Relaxed structures: Cmcm ZrSi2(021) on I4/mcm Zr2Si(211)

3 cells of ZrSi2(021) on 2 of Zr2Si(211), with [11-2] along [01-1]; the film is strained by +1.8% and −3.5% in the plane and +0.9% along its normal. The learned potential PET-MAD placed the film on the substrate, for up to three pairs of terminations. DFT then relaxed up to 6 Å on each side of the interface, with the rest of the substrate held and the rest of the film rigid, and the same atoms of each slab alone.

The interface (68 Si and 64 Zr atoms), relaxed in r2SCAN+rVV10:
132
Lattice="-1.4788 8.3394 0 -10.7493 0 0 0 0 38.4" pbc="T T F"
Si -6.164 1.375 6.651
Si -0.789 1.375 6.651
Zr -8.903 5.224 6.955
Zr -3.529 5.224 6.955
Zr -11.666 7.318 7.221
Zr -6.291 7.318 7.221
Zr -8.887 1.847 7.311
Zr -3.512 1.847 7.311
Zr -6.304 3.989 7.668
Zr -0.929 3.989 7.668
Si -8.955 7.863 7.807
Si -3.581 7.863 7.807
Si -10.294 5.917 9.183
Si -4.92 5.917 9.183
Zr -6.088 1.396 9.429
Zr -0.713 1.396 9.429
Zr -8.885 3.541 9.727
Zr -3.511 3.541 9.727
Zr -7.603 6.415 9.852
Zr -2.229 6.415 9.852
Zr -8.884 0.209 10.19
Zr -3.509 0.209 10.19
Si -6.2 4.034 10.466
Si -0.825 4.034 10.466
Si -7.503 2.134 11.751
Si -2.128 2.134 11.751
Zr -10.174 5.95 11.99
Zr -4.799 5.95 11.99
Zr -7.593 8.082 12.324
Zr -2.218 8.082 12.324
Zr -10.19 2.621 12.469
Zr -4.815 2.621 12.469
Zr -7.609 4.752 12.803
Zr -2.235 4.752 12.803
Si -8.801 0.229 13.042
Si -3.427 0.229 13.042
Si -11.618 6.662 14.333
Si -6.204 6.682 14.361
Zr -7.355 2.124 14.523
Zr -2.043 2.14 14.574
Zr -10.22 4.298 14.841
Zr -4.821 4.279 14.927
Zr -8.909 7.158 15.036
Zr -3.547 7.178 15.159
Zr -10.249 0.909 15.317
Zr -4.836 0.936 15.477
Si -7.499 4.779 15.525
Si -2.144 4.766 15.625
Si -8.831 2.802 16.659
Si -3.45 2.832 16.92
Zr -11.48 6.641 17.154
Zr -6.235 6.663 17.245
Zr -7.469 0.451 17.538
Zr -6.296 3.365 17.523
Zr -0.61 3.394 17.495
Zr -8.913 5.407 17.756
Zr -2.122 0.483 17.889
Si -10.144 0.973 17.959
Zr -3.547 5.368 18.005
Si -4.862 1.096 18.332
Si -8.719 3.041 19.134
Si -2.13 3.122 19.491
Si -4.741 3.317 19.567
Si -1.686 6.93 19.796
Si -8.566 7.084 19.782
Si -4.886 6.97 19.877
Zr -10.661 1.38 20.558
Zr -6.88 1.393 20.552
Zr -6.845 4.949 20.568
Zr -10.538 4.955 20.578
Zr -3.469 1.25 20.823
Zr -3.298 4.988 21.082
Si -6.778 7.641 21.446
Si -10.379 7.742 21.398
Si -3.157 7.72 21.555
Si -8.744 2.971 21.662
Si -1.594 2.942 21.836
Si -5.177 2.972 21.862
Si -8.67 5.063 22.718
Si -1.404 5.066 22.842
Si -5.16 5.092 22.855
Si -7.079 0.227 23.122
Si -10.628 0.229 23.158
Si -3.495 0.187 23.277
Zr -10.512 2.962 23.845
Zr -6.989 2.969 23.842
Zr -3.381 2.957 23.89
Zr -10.382 6.623 24.1
Zr -6.855 6.609 24.135
Zr -3.223 6.593 24.155
Si -8.819 1.012 24.828
Si -5.235 1.012 24.828
Si -1.652 1.012 24.828
Si -8.71 4.506 25.16
Si -5.127 4.506 25.16
Si -1.544 4.506 25.16
Si -8.603 6.694 26.14
Si -5.02 6.694 26.14
Si -1.437 6.694 26.14
Si -10.597 1.848 26.471
Si -7.013 1.848 26.471
Si -3.43 1.848 26.471
Zr -10.491 4.578 27.153
Zr -6.908 4.578 27.153
Zr -3.325 4.578 27.153
Zr -10.347 8.249 27.419
Zr -6.764 8.249 27.419
Zr -3.181 8.249 27.419
Si -8.766 2.63 28.096
Si -5.183 2.63 28.096
Si -1.6 2.63 28.096
Si -8.65 6.09 28.503
Si -5.067 6.09 28.503
Si -1.483 6.09 28.503
Si -12.127 8.28 29.46
Si -8.544 8.28 29.46
Si -4.96 8.28 29.46
Si -10.539 3.531 29.815
Si -6.956 3.531 29.815
Si -3.373 3.531 29.815
Zr -10.421 6.276 30.547
Zr -6.838 6.276 30.547
Zr -3.255 6.276 30.547
Zr -8.808 1.563 30.694
Zr -5.225 1.563 30.694
Zr -1.642 1.563 30.694
Si -8.732 4.194 31.337
Si -5.149 4.194 31.337
Si -1.566 4.194 31.337
Si -12.132 8.09 31.79
Si -8.549 8.09 31.79
Si -4.966 8.09 31.79

The slab of I4/mcm Zr2Si(211) alone (20 Si and 40 Zr atoms), relaxed in r2SCAN+rVV10:
60
Lattice="-1.4788 8.3394 0 -10.7493 0 0 0 0 25.6" pbc="T T F"
Si -6.164 1.375 7.053
Si -0.789 1.375 7.053
Zr -8.903 5.224 7.358
Zr -3.529 5.224 7.358
Zr -11.666 7.318 7.623
Zr -6.291 7.318 7.623
Zr -8.887 1.847 7.713
Zr -3.512 1.847 7.713
Zr -6.304 3.989 8.07
Zr -0.929 3.989 8.07
Si -8.955 7.863 8.209
Si -3.581 7.863 8.209
Si -10.294 5.917 9.585
Si -4.92 5.917 9.585
Zr -6.088 1.396 9.831
Zr -0.713 1.396 9.831
Zr -8.885 3.541 10.129
Zr -3.511 3.541 10.129
Zr -7.603 6.415 10.254
Zr -2.229 6.415 10.254
Zr -8.884 0.209 10.593
Zr -3.509 0.209 10.593
Si -6.2 4.034 10.868
Si -0.825 4.034 10.868
Si -7.503 2.134 12.153
Si -2.128 2.134 12.153
Zr -10.174 5.95 12.393
Zr -4.799 5.95 12.393
Zr -7.593 8.082 12.726
Zr -2.218 8.082 12.726
Zr -10.19 2.621 12.871
Zr -4.815 2.621 12.871
Zr -7.609 4.752 13.205
Zr -2.235 4.752 13.205
Si -8.801 0.229 13.444
Si -3.427 0.229 13.444
Si -11.594 6.658 14.724
Si -6.219 6.658 14.724
Zr -7.412 2.138 15.002
Zr -2.037 2.138 15.002
Zr -10.187 4.279 15.335
Zr -4.813 4.279 15.335
Zr -8.913 7.144 15.462
Zr -3.538 7.144 15.462
Zr -10.216 0.951 15.77
Zr -4.841 0.951 15.77
Si -7.499 4.765 15.998
Si -2.125 4.765 15.998
Si -8.849 2.814 17.375
Si -3.474 2.814 17.375
Zr -11.507 6.688 17.517
Zr -6.132 6.688 17.517
Zr -7.455 0.485 17.905
Zr -2.08 0.485 17.905
Zr -6.149 3.396 18.004
Zr -0.775 3.396 18.004
Zr -8.874 5.497 18.237
Zr -3.499 5.497 18.237
Si -10.203 0.94 18.559
Si -4.828 0.94 18.559

The strained slab of Cmcm ZrSi2(021) alone (48 Si and 24 Zr atoms), relaxed in r2SCAN+rVV10:
72
Lattice="-1.4788 8.3394 0 -10.7493 0 0 0 0 25.6" pbc="T T F"
Si -8.762 3.145 6.652
Si -5.179 3.145 6.652
Si -1.596 3.145 6.652
Si -8.587 7.027 7.073
Si -5.004 7.027 7.073
Si -1.421 7.027 7.073
Zr -10.61 1.333 7.774
Zr -7.027 1.333 7.774
Zr -3.443 1.333 7.774
Zr -10.472 4.929 7.912
Zr -6.889 4.929 7.912
Zr -3.305 4.929 7.912
Si -10.348 7.694 8.618
Si -6.765 7.694 8.618
Si -3.182 7.694 8.618
Si -8.759 2.99 8.97
Si -5.176 2.99 8.97
Si -1.593 2.99 8.97
Si -8.667 5.14 9.942
Si -5.084 5.14 9.942
Si -1.5 5.14 9.942
Si -10.659 0.244 10.34
Si -7.076 0.244 10.34
Si -3.493 0.244 10.34
Zr -10.556 2.975 11.01
Zr -6.973 2.975 11.01
Zr -3.39 2.976 11.01
Zr -10.411 6.637 11.307
Zr -6.827 6.637 11.307
Zr -3.244 6.637 11.307
Si -8.827 1.03 11.98
Si -5.244 1.03 11.98
Si -1.661 1.03 11.98
Si -8.719 4.524 12.312
Si -5.136 4.524 12.312
Si -1.553 4.524 12.312
Si -8.612 6.712 13.292
Si -5.029 6.712 13.292
Si -1.445 6.712 13.292
Si -10.605 1.866 13.623
Si -7.022 1.866 13.623
Si -3.439 1.866 13.623
Zr -10.5 4.596 14.305
Zr -6.917 4.596 14.305
Zr -3.334 4.596 14.305
Zr -10.356 8.267 14.57
Zr -6.773 8.267 14.57
Zr -3.19 8.267 14.57
Si -8.775 2.648 15.248
Si -5.192 2.648 15.248
Si -1.609 2.648 15.248
Si -8.659 6.108 15.655
Si -5.075 6.108 15.655
Si -1.492 6.108 15.655
Si -12.136 8.297 16.612
Si -8.553 8.297 16.612
Si -4.969 8.297 16.612
Si -10.548 3.549 16.967
Si -6.965 3.549 16.967
Si -3.382 3.549 16.967
Zr -10.43 6.294 17.699
Zr -6.847 6.294 17.699
Zr -3.264 6.294 17.699
Zr -8.817 1.581 17.846
Zr -5.234 1.581 17.846
Zr -1.651 1.581 17.846
Si -8.741 4.212 18.489
Si -5.158 4.212 18.489
Si -1.575 4.212 18.489
Si -12.141 8.108 18.941
Si -8.558 8.108 18.941
Si -4.975 8.108 18.941
